Relaxed point defects in BaAuSi (P63/mmc)

Each is one defect in a periodic cell, named by the atoms that it adds and removes. Nearby atoms may have rearranged, and its site needn't be the most stable one. Unless it was free, the lattice is the bulk crystal's, which may come from another functional.

One Ba vacancy (Au18Ba17Si18), relaxed in r2SCAN:
53
Lattice="0 0 9.9874 13.0302 0 0 -6.5151 11.2845 0" pbc="T T T"
Ba 4.252 0 0
Ba 8.778 0 0
Ba -2.126 3.682 0
Ba 2.126 3.682 0
Ba 6.515 3.762 0.007
Ba -4.389 7.602 0
Ba 4.389 7.602 0
Au 2.134 1.232 2.528
Au 10.896 1.232 2.528
Au 6.515 1.257 2.473
Si 4.335 2.503 2.491
Si 8.696 2.503 2.491
Au 0 5.015 2.489
Au 4.346 5.014 2.473
Au 8.684 5.014 2.473
Si -2.171 6.27 2.474
Si 2.171 6.27 2.474
Si 6.515 6.279 2.491
Au -2.172 8.777 2.489
Au 2.172 8.777 2.489
Au 6.515 8.82 2.528
Si 0 10.03 2.474
Si 0 2.512 2.58
Si -4.339 10.028 2.58
Si 4.339 10.028 2.58
Ba 0 0 4.994
Ba 4.356 0 4.994
Ba 8.675 0 4.994
Ba -2.178 3.772 4.994
Ba 2.178 3.772 4.994
Ba 6.515 3.762 4.991
Ba -4.337 7.512 4.994
Ba 0 7.523 4.997
Ba 4.337 7.512 4.994
Si 2.176 1.256 7.407
Si 10.854 1.256 7.407
Si 6.515 8.772 7.407
Si 6.515 1.255 7.513
Au 0 2.465 7.459
Au 4.343 2.507 7.498
Au 8.687 2.507 7.498
Si 0 5.005 7.496
Si 4.344 5.015 7.513
Si 8.686 5.015 7.513
Au -2.169 6.271 7.514
Au 2.169 6.271 7.514
Au 6.515 6.27 7.498
Si -2.181 8.782 7.496
Si 2.181 8.782 7.496
Au 0 10.028 7.514
Au -4.381 10.052 7.459
Au 4.381 10.052 7.459
Ba 0 7.523 9.981
